Relaxed structures from a DFT study of As on Si's site next to a vacancy of Si in Si (Fd-3m)

They can include metastable forms and reference structures, such as a clean host or a free molecule. Learned potentials proposed many of the starting structures, and made any amorphous part.

A periodic cell (AsSi254, charge -1), relaxed in r2SCAN:
255
Lattice="-10.8885 10.8885 10.8885 10.8885 -10.8885 10.8885 10.8885 10.8885 -10.8885" pbc="T T T"
Si 12.253 9.519 -6.807
Si 9.532 12.236 -6.807
Si 10.89 10.88 -5.45
Si 5.444 5.443 -5.439
Si 8.161 8.163 -5.445
Si 13.614 8.161 -5.445
Si 8.178 13.58 -5.43
Si 14.968 4.082 -4.081
Si 6.805 6.804 -4.075
Si 12.251 6.8 -4.084
Si 4.071 9.527 -4.071
Si 9.523 9.525 -4.087
Si 6.802 12.239 -4.075
Si 5.442 13.641 -2.753
Si 5.443 2.73 -2.709
Si 10.887 2.722 -2.72
Si 8.172 5.444 -2.714
Si 13.613 5.45 -2.711
Si 5.439 8.165 -2.715
Si 10.886 8.166 -2.729
Si 8.162 10.881 -2.717
Si 4.079 1.367 -1.354
Si 9.526 1.362 -1.358
Si 12.253 4.08 -1.358
Si 17.687 4.072 -1.373
Si 4.074 6.806 -1.355
Si 9.542 6.805 -1.352
Si 6.805 9.522 -1.353
Si 4.078 12.268 -1.379
Si 9.522 12.251 -1.362
Si 6.802 14.964 -1.351
Si 1.361 20.413 -1.36
Si 6.806 4.091 -1.35
Si 5.447 0.005 0.004
Si 10.885 0 0.005
Si 2.714 2.728 0.005
Si 8.179 2.733 0.008
Si 13.608 2.71 0.002
Si 19.052 2.72 -0.004
Si 16.345 5.419 0.006
Si 5.443 5.451 0.008
Si 10.924 5.462 0.014
Si 2.705 8.168 0.003
Si 8.174 8.164 0.007
Si 5.439 10.899 -0.01
Si 2.703 13.604 -0.005
Si 8.162 13.605 0.007
Si 5.435 16.328 0.003
Si 2.723 19.049 0
Si 14.968 4.075 1.347
Si 4.084 -1.362 1.362
Si 9.525 -1.36 1.366
Si 14.973 -1.362 1.363
Si 1.358 1.359 1.363
Si 6.812 1.369 1.364
Si 12.249 1.359 1.364
Si 17.691 1.359 1.36
Si 4.078 4.088 1.366
Si 9.552 4.097 1.364
Si 1.337 6.811 1.366
Si 6.81 6.806 1.368
Si 12.316 6.821 1.372
Si 4.074 9.535 1.354
Si 9.543 9.523 1.365
Si 1.328 12.235 1.359
Si 6.805 12.242 1.367
Si 4.071 14.96 1.361
Si 1.358 17.684 1.358
Si 5.444 -2.722 2.725
Si 10.888 -2.72 2.728
Si 2.724 -0.001 2.722
Si 8.186 0.022 2.728
Si 13.611 0 2.728
Si 19.05 -0.006 2.72
Si -0.007 2.719 2.72
Si 5.447 2.728 2.724
Si 16.338 2.727 2.722
Si 10.952 2.778 2.729
Si 8.181 5.449 2.727
Si 2.71 5.451 2.72
Si 13.831 5.606 2.729
Si -0.039 8.157 2.732
Si 5.442 8.173 2.716
Si 10.925 8.169 2.719
Si 2.705 10.886 2.72
Si 8.174 10.882 2.724
Si -0.058 13.561 2.73
Si 5.439 13.604 2.723
Si 2.703 16.312 2.725
Si -0.001 19.049 2.72
Si 12.367 4.187 4.043
Si 9.525 -4.082 4.088
Si 14.966 -4.081 4.096
Si 6.814 -1.351 4.083
Si 12.246 -1.358 4.093
Si 17.688 -1.363 4.086
Si 4.084 1.365 4.083
Si 9.564 1.396 4.081
Si 14.977 1.366 4.081
Si -4.049 4.05 4.102
Si 1.349 4.089 4.081
Si 6.814 4.086 4.086
Si -1.405 6.798 4.092
Si 4.077 6.812 4.076
Si 9.555 6.811 4.078
Si 1.337 9.523 4.078
Si 6.81 9.521 4.083
Si -1.46 12.17 4.072
Si 4.074 12.244 4.083
Si 1.328 14.94 4.08
Si 6.805 14.964 4.084
Si -1.364 17.689 4.082
Si 4.078 17.681 4.082
Si 8.165 -2.718 5.45
Si 5.448 0.005 5.445
Si 16.323 -0.003 5.45
Si 2.718 2.731 5.436
Si 8.183 2.728 5.45
Si 13.63 2.756 5.428
Si -0.02 5.448 5.441
Si 5.446 5.453 5.436
Si 10.945 5.464 5.425
Si 2.71 8.169 5.438
Si 8.181 8.162 5.44
Si -0.027 10.884 5.44
Si 5.442 10.881 5.438
Si -2.731 13.604 5.447
Si 2.713 13.607 5.446
Si -0.003 16.327 5.445
Si 5.444 16.328 5.446
Si 10.885 -5.445 5.45
Si 13.591 -2.725 5.466
Si 10.889 0.01 5.455
Si -2.757 8.175 5.458
Si -5.431 10.883 5.468
Si 15.006 4.147 6.741
Si 12.368 6.846 6.7
Si 9.524 -6.804 6.81
Si 14.967 -6.808 6.807
Si 6.801 -4.083 6.808
Si 12.216 -4.08 6.838
Si 4.086 -1.362 6.802
Si 9.517 -1.355 6.822
Si 1.355 1.367 6.792
Si 6.813 1.359 6.813
Si 12.26 1.384 6.796
Si -1.363 4.077 6.812
Si 4.082 4.094 6.795
Si 9.561 4.099 6.79
Si -4.049 6.788 6.837
Si 1.349 6.808 6.8
Si 6.814 6.803 6.803
Si -6.808 9.542 6.812
Si -1.373 9.523 6.807
Si 4.078 9.523 6.8
Si 9.552 9.524 6.791
Si 1.346 12.244 6.798
Si 6.806 12.239 6.798
Si -4.09 12.262 6.817
Si -1.364 14.967 6.804
Si 2.716 0.011 8.144
Si 13.63 5.461 8.132
Si 10.953 8.16 8.11
Si 8.158 -5.446 8.173
Si 13.601 -5.446 8.17
Si 5.437 -2.726 8.172
Si 10.83 -2.73 8.218
Si 8.144 -0.017 8.198
Si 13.592 0.005 8.173
Si 0 2.722 8.167
Si 5.445 2.734 8.154
Si 10.888 2.721 8.168
Si -2.711 5.431 8.196
Si 8.183 5.439 8.16
Si 2.718 5.453 8.158
Si -5.438 8.167 8.161
Si -0.007 8.169 8.17
Si 5.447 8.165 8.16
Si -8.169 10.886 8.178
Si -2.725 10.893 8.169
Si 2.714 10.884 8.161
Si 8.179 10.881 8.155
Si 5.443 13.598 8.158
Si 12.235 -6.798 9.533
Si 4.091 -4.084 9.547
Si 12.216 -1.359 9.543
Si 1.354 -1.344 9.505
Si 4.061 1.386 9.503
Si 9.517 1.354 9.534
Si 1.355 4.097 9.521
Si 6.813 4.076 9.529
Si 12.26 4.093 9.505
Si -6.8 6.808 9.523
Si -1.357 6.808 9.541
Si 4.084 6.806 9.524
Si 9.565 6.807 9.492
Si -4.086 9.529 9.529
Si 1.359 9.525 9.53
Si 6.812 9.524 9.519
Si 4.079 12.242 9.522
Si 9.526 12.246 9.527
Si 9.427 -4.072 9.608
Si 6.771 -1.383 9.576
Si 10.861 -5.439 10.893
Si 2.72 -2.674 10.866
Si -0.003 0.006 10.882
Si 5.384 0.02 10.87
Si 10.829 -0.03 10.919
Si 2.716 2.744 10.878
Si 8.145 2.691 10.906
Si 5.448 5.444 10.884
Si 10.89 5.434 10.878
Si 0.001 5.45 10.897
Si -2.728 8.168 10.894
Si 2.724 8.166 10.89
Si 8.186 8.161 10.867
Si 5.447 10.884 10.884
Si 10.886 10.884 10.889
Si 7.983 -2.789 11.05
Si 1.354 1.384 12.232
Si 9.517 4.067 12.244
Si 6.814 6.806 12.24
Si 9.525 9.523 12.249
Si 9.515 -6.807 12.255
As 4.167 -1.44 12.328
Si 9.434 -1.397 12.286
Si 6.772 1.313 12.272
Si -1.365 4.087 12.252
Si 4.086 4.087 12.25
Si -4.089 6.803 12.252
Si 1.365 6.807 12.258
Si 6.526 -4.13 12.496
Si 8.131 -5.459 13.604
Si 2.72 0.022 13.563
Si -0.003 2.729 13.611
Si 5.437 2.717 13.614
Si -2.727 5.445 13.614
Si 2.725 5.445 13.617
Si 8.165 5.439 13.607
Si 5.444 8.163 13.611
Si 7.985 -0.159 13.679
Si 4.676 -3.78 14.665
Si 6.528 -1.606 15.016
Si 1.427 -1.372 14.956
Si 4.092 1.341 14.972
Si -1.347 1.353 14.972
Si 1.362 4.084 14.977
Si 6.801 4.081 14.972
Si 2.944 -2.73 16.169
Si 5.513 -5.368 16.256
Si 0.036 -0.014 16.315
Si -2.717 2.714 16.333
Si 2.725 2.711 16.327
Si 1.365 1.358 17.697
Si -0.001 2.72 19.055

A periodic cell (AsSi254, charge -1, net moment 2 μB), relaxed in r2SCAN:
255
Lattice="-10.8885 10.8885 10.8885 10.8885 -10.8885 10.8885 10.8885 10.8885 -10.8885" pbc="T T T"
Si 9.533 9.53 -9.529
Si 8.168 10.889 -8.168
Si 12.238 9.517 -6.794
Si 8.162 8.165 -5.446
Si 13.604 8.157 -5.439
Si 10.878 10.883 -5.439
Si 4.084 4.081 -4.077
Si 9.527 4.082 -4.084
Si 14.974 4.083 -4.085
Si 6.803 6.806 -4.084
Si 12.245 6.799 -4.08
Si 4.082 9.527 -4.083
Si 9.52 9.524 -4.08
Si 6.805 12.253 -4.085
Si 4.081 14.976 -4.081
Si 5.447 2.726 -2.711
Si 10.885 2.72 -2.72
Si 16.334 2.721 -2.722
Si 2.725 5.441 -2.711
Si 8.166 5.446 -2.726
Si 13.612 5.44 -2.721
Si 5.441 8.164 -2.72
Si 10.886 8.165 -2.721
Si 8.162 10.89 -2.721
Si 5.443 13.613 -2.722
Si 2.72 16.34 -2.719
Si 9.516 1.373 -1.351
Si 6.814 4.093 -1.359
Si 12.25 4.082 -1.362
Si 4.094 6.794 -1.351
Si 9.527 6.806 -1.362
Si 14.972 6.802 -1.357
Si 1.363 9.521 -1.358
Si 6.803 9.528 -1.362
Si 12.245 9.524 -1.354
Si 4.081 12.249 -1.362
Si 9.523 12.251 -1.358
Si 4.087 1.366 -1.342
Si 1.394 4.069 -1.327
Si 0.02 0.009 0.013
Si 10.876 0.004 0.003
Si 8.146 2.722 0.019
Si 13.609 2.719 0.001
Si 0.015 5.44 0.004
Si 5.443 5.424 0.019
Si 10.892 5.445 -0.002
Si 2.725 8.154 0.003
Si 8.166 8.17 -0.001
Si 5.441 10.887 0.001
Si 2.716 13.612 -0.006
Si 5.469 0.076 0.062
Si 2.798 2.749 0.062
Si 4.092 -1.326 1.376
Si 9.492 -1.327 1.375
Si 1.395 1.371 1.375
Si 12.243 1.363 1.363
Si 17.695 1.36 1.357
Si -1.353 4.082 1.363
Si 9.524 4.092 1.351
Si 14.97 4.081 1.363
Si 1.395 6.771 1.375
Si 6.814 6.802 1.351
Si 12.25 6.806 1.362
Si -1.352 9.519 1.361
Si 4.084 9.521 1.363
Si 9.527 9.528 1.362
Si 1.359 12.248 1.357
Si 6.803 12.249 1.363
Si 4.082 14.973 1.357
Si 1.363 17.7 1.359
Si 6.705 1.55 1.459
Si 4.273 3.982 1.46
Si 5.442 -2.71 2.724
Si 10.871 -2.704 2.717
Si 13.607 0 2.719
Si 8.103 0.076 2.695
Si 0.011 2.721 2.724
Si 10.876 2.725 2.718
Si 16.333 2.722 2.723
Si -2.717 5.444 2.721
Si 2.798 5.381 2.695
Si 8.147 5.425 2.722
Si 13.609 5.443 2.725
Si 0.018 8.15 2.717
Si 5.447 8.155 2.718
Si 10.885 8.164 2.724
Si -2.718 10.884 2.72
Si 2.721 10.886 2.72
Si 8.164 10.887 2.725
Si -0.001 13.61 2.719
Si 5.443 13.612 2.723
Si 2.722 16.335 2.72
Si -0.005 19.051 2.723
Si 2.719 -0.001 2.771
Si 6.707 3.987 3.897
As 4.194 1.47 3.972
Si 4.084 -4.08 4.082
Si 9.521 -4.071 4.084
Si 14.969 -4.082 4.083
Si 12.243 -1.359 4.083
Si 17.693 -1.36 4.08
Si 6.79 -1.326 4.073
Si -1.359 1.363 4.082
Si 9.507 1.366 4.077
Si 14.969 1.361 4.083
Si -4.082 4.087 4.084
Si 1.396 4.068 4.073
Si 12.243 4.081 4.081
Si -1.35 6.799 4.084
Si 4.087 6.786 4.077
Si 9.516 6.794 4.071
Si -4.08 9.526 4.085
Si 1.362 9.522 4.083
Si 6.803 9.521 4.081
Si -1.361 12.248 4.083
Si 4.083 12.248 4.083
Si 1.362 14.972 4.08
Si -1.366 17.69 4.082
Si 5.445 -5.442 5.444
Si 10.885 -5.437 5.445
Si 16.329 -5.445 5.445
Si 8.152 -2.701 5.435
Si 13.607 -2.721 5.445
Si 5.395 -0.001 5.445
Si 10.878 0.009 5.435
Si 16.331 0.001 5.443
Si -2.72 2.724 5.443
Si 2.722 2.672 5.444
Si 8.104 2.749 5.369
Si 13.607 2.724 5.444
Si 0.021 5.431 5.435
Si 5.469 5.383 5.369
Si 10.876 5.441 5.44
Si -5.443 5.45 5.449
Si -2.715 8.163 5.445
Si 2.73 8.157 5.435
Si 8.162 8.155 5.44
Si -5.443 10.888 5.447
Si 0 10.885 5.445
Si 5.446 10.886 5.444
Si -2.724 13.608 5.445
Si 2.722 13.61 5.443
Si -0.002 16.329 5.442
Si 9.537 -6.805 6.814
Si 6.807 -4.077 6.802
Si 12.251 -4.086 6.811
Si 4.07 -1.371 6.815
Si 9.525 -1.356 6.8
Si 1.351 1.349 6.815
Si 6.79 1.371 6.77
Si 12.243 1.361 6.803
Si -1.355 4.086 6.802
Si 4.093 4.068 6.77
Si 9.493 4.069 6.771
Si -4.084 6.815 6.814
Si 1.365 6.803 6.8
Si 6.791 6.772 6.771
Si 12.242 6.802 6.802
Si -6.807 9.53 6.811
Si -1.365 9.53 6.812
Si 4.082 9.522 6.802
Si 9.524 9.521 6.802
Si 1.36 12.25 6.806
Si 6.808 12.248 6.807
Si -4.086 12.252 6.812
Si 8.152 0.009 8.145
Si 10.871 2.726 8.148
Si 2.73 5.43 8.145
Si 5.448 8.15 8.148
Si 10.906 -8.162 8.183
Si 8.17 -5.44 8.166
Si 5.442 -2.725 8.169
Si 10.886 -2.72 8.164
Si 2.715 -0.006 8.176
Si 13.607 -0.001 8.165
Si -0.004 2.721 8.169
Si 5.442 2.721 8.154
Si -2.719 5.448 8.166
Si 8.161 5.44 8.15
Si -5.44 8.185 8.183
Si 0.001 8.165 8.164
Si 10.89 8.168 8.168
Si -8.159 10.897 8.175
Si -2.726 10.893 8.178
Si 2.721 10.885 8.165
Si 8.173 10.887 8.169
Si 9.538 -9.528 9.533
Si 6.808 -6.805 9.527
Si 9.535 -4.086 9.531
Si 6.806 -1.358 9.521
Si 4.084 1.363 9.524
Si 9.52 1.36 9.515
Si -4.083 4.087 9.527
Si 1.363 4.085 9.521
Si 6.803 4.082 9.518
Si 12.24 4.083 9.517
Si -6.807 6.817 9.533
Si -1.365 6.814 9.531
Si 4.082 6.799 9.515
Si 9.523 6.802 9.518
Si -9.523 9.532 9.529
Si 1.354 9.53 9.53
Si 6.804 9.519 9.518
Si 4.082 12.248 9.526
Si -4.098 9.562 9.561
Si 8.172 -8.166 10.889
Si 5.445 -5.447 10.891
Si 2.723 -2.724 10.892
Si 8.169 -2.721 10.884
Si -0.002 0.002 10.892
Si 5.445 0.001 10.886
Si 10.885 -0.001 10.881
Si -2.726 2.724 10.891
Si 2.722 2.724 10.886
Si 8.165 2.723 10.882
Si 0 5.448 10.885
Si 5.444 5.444 10.882
Si 10.888 5.448 10.884
Si -5.444 5.45 10.889
Si -8.158 8.187 10.902
Si -2.727 8.182 10.892
Si 2.72 8.163 10.881
Si 8.169 8.167 10.884
Si 5.445 10.884 10.883
Si 6.808 -4.082 12.249
Si 4.085 -1.36 12.25
Si 1.362 1.364 12.249
Si 6.808 1.36 12.248
Si -1.361 4.087 12.249
Si 4.081 4.087 12.248
Si 9.527 4.084 12.245
Si 1.351 6.815 12.249
Si 6.805 6.806 12.245
Si 4.081 9.525 12.245
Si -4.086 6.814 12.251
Si 5.446 -2.722 13.611
Si 2.722 0.001 13.611
Si -0.001 2.725 13.611
Si 5.443 2.721 13.609
Si 2.716 5.45 13.609
Si 8.162 5.441 13.608
Si -2.723 5.45 13.61
Si 5.443 8.166 13.608
Si 4.082 -4.082 14.973
Si 1.36 -1.362 14.971
Si -1.361 1.361 14.973
Si 4.083 1.361 14.973
Si -4.08 4.085 14.973
Si 1.359 4.087 14.973
Si 6.802 4.081 14.972
Si 2.721 -2.721 16.336
Si 0 0 16.336
Si -2.717 2.724 16.338
Si 2.721 2.724 16.335
Si 1.363 1.361 17.699

A periodic cell (AsSi254, charge -1, net moment 2 μB), relaxed in HSE06:
255
Lattice="-10.8781 10.8781 10.8781 10.8781 -10.8781 10.8781 10.8781 10.8781 -10.8781" pbc="T T T"
Si 9.524 9.522 -9.521
Si 8.16 10.879 -8.161
Si 12.227 9.508 -6.785
Si 5.435 5.438 -5.437
Si 13.591 8.148 -5.433
Si 8.154 8.157 -5.441
Si 10.867 10.872 -5.433
Si 4.081 4.077 -4.072
Si 9.518 4.078 -4.08
Si 14.96 4.079 -4.081
Si 6.797 6.799 -4.08
Si 12.234 6.791 -4.075
Si 4.079 9.517 -4.078
Si 9.51 9.515 -4.075
Si 6.798 12.241 -4.081
Si 4.077 14.961 -4.078
Si 5.442 2.723 -2.706
Si 10.874 2.717 -2.716
Si 16.319 2.718 -2.719
Si 2.724 5.435 -2.706
Si 8.159 5.44 -2.723
Si 13.599 5.435 -2.718
Si 5.436 8.155 -2.716
Si 10.876 8.157 -2.718
Si 8.154 10.88 -2.718
Si 5.437 13.6 -2.719
Si 2.717 16.324 -2.717
Si 14.956 1.358 -1.36
Si 6.808 4.089 -1.355
Si 12.238 4.078 -1.36
Si 9.518 6.799 -1.36
Si 14.958 6.796 -1.357
Si 1.363 9.511 -1.356
Si 6.797 9.519 -1.36
Si 12.234 9.515 -1.352
Si 4.077 12.237 -1.361
Si 9.515 12.239 -1.357
Si 4.083 1.364 -1.339
Si 9.506 1.372 -1.348
Si 1.395 4.064 -1.323
Si 4.091 6.787 -1.348
Si 0.021 0.009 0.014
Si 10.865 0.005 0.004
Si 8.136 2.718 0.022
Si 13.595 2.716 0.002
Si 0.016 5.434 0.005
Si 5.437 5.417 0.022
Si 10.881 5.44 -0.001
Si 2.724 8.146 0.004
Si 8.159 8.162 -0.001
Si 5.435 10.876 0.002
Si 2.714 13.599 -0.006
Si 5.464 0.078 0.065
Si 2.797 2.746 0.066
Si 4.088 -1.324 1.376
Si 9.481 -1.324 1.375
Si 1.395 1.369 1.376
Si 12.23 1.362 1.362
Si 17.678 1.359 1.356
Si -1.352 4.077 1.362
Si 9.513 4.089 1.35
Si 14.956 4.078 1.361
Si 1.395 6.762 1.375
Si 6.808 6.795 1.35
Si 12.238 6.799 1.361
Si -1.35 9.509 1.361
Si 4.081 9.511 1.362
Si 9.518 9.519 1.361
Si 1.358 12.236 1.356
Si 6.797 12.237 1.361
Si 4.078 14.959 1.356
Si 1.363 17.683 1.357
Si 6.69 1.557 1.467
Si 4.277 3.971 1.468
Si 5.437 -2.707 2.721
Si 10.86 -2.7 2.716
Si 13.594 0 2.718
Si 8.092 0.078 2.694
Si 0.012 2.718 2.721
Si 10.864 2.723 2.717
Si 16.318 2.719 2.72
Si -2.714 5.439 2.719
Si 2.798 5.373 2.694
Si 8.136 5.417 2.721
Si 13.595 5.438 2.723
Si 0.019 8.141 2.716
Si 5.442 8.146 2.717
Si 10.874 8.155 2.722
Si -2.714 10.873 2.718
Si 2.719 10.875 2.718
Si 8.156 10.876 2.723
Si -0.001 13.597 2.717
Si 5.438 13.599 2.72
Si 2.72 16.32 2.718
Si -0.003 19.034 2.72
Si 2.719 0 2.772
Si 6.691 3.973 3.884
As 4.191 1.472 3.967
Si 4.08 -4.076 4.078
Si 9.512 -4.068 4.081
Si 14.955 -4.078 4.08
Si 12.232 -1.357 4.08
Si 17.676 -1.358 4.076
Si 6.782 -1.324 4.071
Si -1.357 1.361 4.078
Si 9.497 1.364 4.075
Si 14.955 1.36 4.079
Si -4.079 4.083 4.08
Si 1.395 4.063 4.07
Si 12.23 4.077 4.078
Si -1.349 6.793 4.081
Si 4.083 6.778 4.075
Si 9.506 6.787 4.067
Si -4.076 9.517 4.082
Si 1.361 9.513 4.08
Si 6.796 9.511 4.078
Si 12.236 9.518 4.079
Si -1.359 12.236 4.08
Si 4.079 12.236 4.079
Si -4.081 14.956 4.08
Si 1.361 14.957 4.076
Si -1.363 17.674 4.078
Si 5.441 -5.437 5.438
Si 10.875 -5.432 5.441
Si 8.145 -2.698 5.43
Si 13.594 -2.719 5.44
Si 5.387 0 5.439
Si 10.868 0.008 5.431
Si 16.316 0.001 5.438
Si -2.718 2.722 5.438
Si 2.719 2.668 5.439
Si 8.093 2.745 5.362
Si 13.594 2.722 5.44
Si -5.438 5.445 5.445
Si 0.021 5.426 5.43
Si 5.464 5.374 5.362
Si 10.865 5.435 5.435
Si 2.727 8.149 5.431
Si 8.154 8.146 5.435
Si -2.713 8.156 5.441
Si -5.437 10.878 5.442
Si 0 10.875 5.44
Si 5.441 10.875 5.44
Si -2.722 13.595 5.441
Si 2.72 13.597 5.438
Si -0.002 16.313 5.437
Si 9.529 -6.799 6.809
Si 6.801 -4.073 6.796
Si 12.241 -4.083 6.806
Si 4.065 -1.37 6.809
Si 9.516 -1.356 6.795
Si 1.349 1.346 6.809
Si 6.782 1.369 6.764
Si 12.232 1.359 6.797
Si -1.354 4.082 6.796
Si 4.088 4.063 6.764
Si 9.482 4.064 6.763
Si -4.081 6.809 6.809
Si 1.363 6.797 6.795
Si 6.783 6.763 6.764
Si 12.23 6.795 6.796
Si -6.8 9.521 6.805
Si -1.364 9.522 6.806
Si 4.078 9.513 6.797
Si 9.514 9.511 6.796
Si -4.082 12.24 6.806
Si 1.358 12.238 6.8
Si 6.802 12.236 6.801
Si 8.145 0.009 8.138
Si 5.437 2.718 8.147
Si 10.86 2.724 8.14
Si 2.728 5.426 8.138
Si 8.153 5.434 8.143
Si 5.443 8.141 8.14
Si 10.897 -8.154 8.177
Si 8.163 -5.435 8.158
Si 5.439 -2.723 8.162
Si 10.877 -2.718 8.157
Si 2.713 -0.006 8.17
Si 13.594 -0.001 8.158
Si -0.003 2.72 8.162
Si -2.716 5.443 8.158
Si -5.435 8.178 8.176
Si 0.001 8.158 8.157
Si 10.879 8.16 8.16
Si -8.151 10.887 8.168
Si -2.724 10.883 8.172
Si 2.718 10.875 8.158
Si 8.165 10.876 8.162
Si 9.53 -9.52 9.525
Si 6.802 -6.798 9.518
Si 9.528 -4.084 9.523
Si 6.801 -1.356 9.512
Si 4.08 1.361 9.515
Si 9.512 1.359 9.507
Si -4.079 4.083 9.518
Si 1.362 4.082 9.512
Si 6.796 4.077 9.51
Si 12.228 4.079 9.508
Si -6.801 6.811 9.525
Si -1.365 6.809 9.523
Si 4.077 6.793 9.507
Si 9.514 6.795 9.509
Si -9.515 9.522 9.52
Si 1.352 9.522 9.522
Si 6.798 9.509 9.508
Si -4.095 9.554 9.555
Si 8.164 -8.158 10.879
Si 5.441 -5.442 10.881
Si 2.721 -2.721 10.883
Si 8.162 -2.719 10.875
Si -0.002 0.002 10.883
Si 5.441 0.001 10.876
Si 10.875 -0.002 10.871
Si -2.723 2.722 10.881
Si 2.72 2.722 10.876
Si 8.158 2.72 10.873
Si -5.439 5.445 10.878
Si 0 5.444 10.875
Si 5.439 5.439 10.873
Si 10.878 5.443 10.874
Si -8.15 8.18 10.892
Si -2.725 8.175 10.883
Si 2.717 8.156 10.871
Si 8.162 8.159 10.874
Si 5.44 10.873 10.872
Si 6.802 -4.079 12.237
Si 4.082 -1.358 12.238
Si 1.361 1.363 12.238
Si 6.802 1.359 12.237
Si -1.36 4.083 12.237
Si 4.078 4.083 12.237
Si 9.519 4.08 12.234
Si -4.082 6.807 12.24
Si 1.349 6.81 12.239
Si 6.799 6.8 12.234
Si 4.077 9.517 12.234
Si 5.441 -2.72 13.599
Si 2.72 0.001 13.599
Si -0.001 2.722 13.599
Si 5.438 2.719 13.597
Si -2.72 5.445 13.597
Si 2.714 5.445 13.596
Si 8.156 5.437 13.596
Si 5.437 8.159 13.596
Si 4.078 -4.078 14.959
Si -1.359 1.359 14.959
Si 4.079 1.36 14.96
Si -4.076 4.08 14.959
Si 1.358 4.083 14.96
Si 2.718 -2.719 16.321
Si 0 -0.001 16.321
Si -2.714 2.721 16.323
Si 2.719 2.722 16.321
Si 1.361 1.359 17.683
